Relaxed crystal structures

GeSe2 (Fd-3m), relaxed in r2SCAN+rVV10:
{"group": "Fd-3m", "origin": 2, "cell": {"a": 10.275}, "sites": [["Ge", "16c", 0, 0, 0], ["Se", "32e", 0.2493, 0.2493, 0.2493]]}

PdS2 (Fd-3m), relaxed in r2SCAN+rVV10:
{"group": "Fd-3m", "origin": 2, "cell": {"a": 9.854}, "sites": [["Pd", "16c", 0, 0, 0], ["S", "32e", 0.2415, 0.2415, 0.2415]]}

BaSi2 (Fd-3m), relaxed in r2SCAN+rVV10:
{"group": "Fd-3m", "origin": 2, "cell": {"a": 11.145}, "sites": [["Ba", "16c", 0, 0, 0], ["Si", "32e", 0.299, 0.299, 0.299]]}

Ca2Ir (Fd-3m), relaxed in r2SCAN+rVV10:
{"group": "Fd-3m", "origin": 2, "cell": {"a": 11.508}, "sites": [["Ir", "16c", 0, 0, 0], ["Ca", "32e", 0.2405, 0.2405, 0.2405]]}

Ca2Pt (Fd-3m), relaxed in r2SCAN+rVV10:
{"group": "Fd-3m", "origin": 2, "cell": {"a": 11.483}, "sites": [["Pt", "16c", 0, 0, 0], ["Ca", "32e", 0.2461, 0.2461, 0.2461]]}

Ca2Pt (I4/mcm), relaxed in r2SCAN+rVV10:
{"group": "I4/mcm", "cell": {"a": 7.085, "c": 6.206}, "sites": [["Ca", "8h", 0.1828, 0.6828, 0], ["Pt", "4a", 0, 0, 0.25]]}

CrSe2 (Fd-3m), relaxed in r2SCAN+rVV10:
{"group": "Fd-3m", "origin": 2, "cell": {"a": 9.982}, "sites": [["Cr", "16c", 0, 0, 0], ["Se", "32e", 0.2493, 0.2493, 0.2493]]}
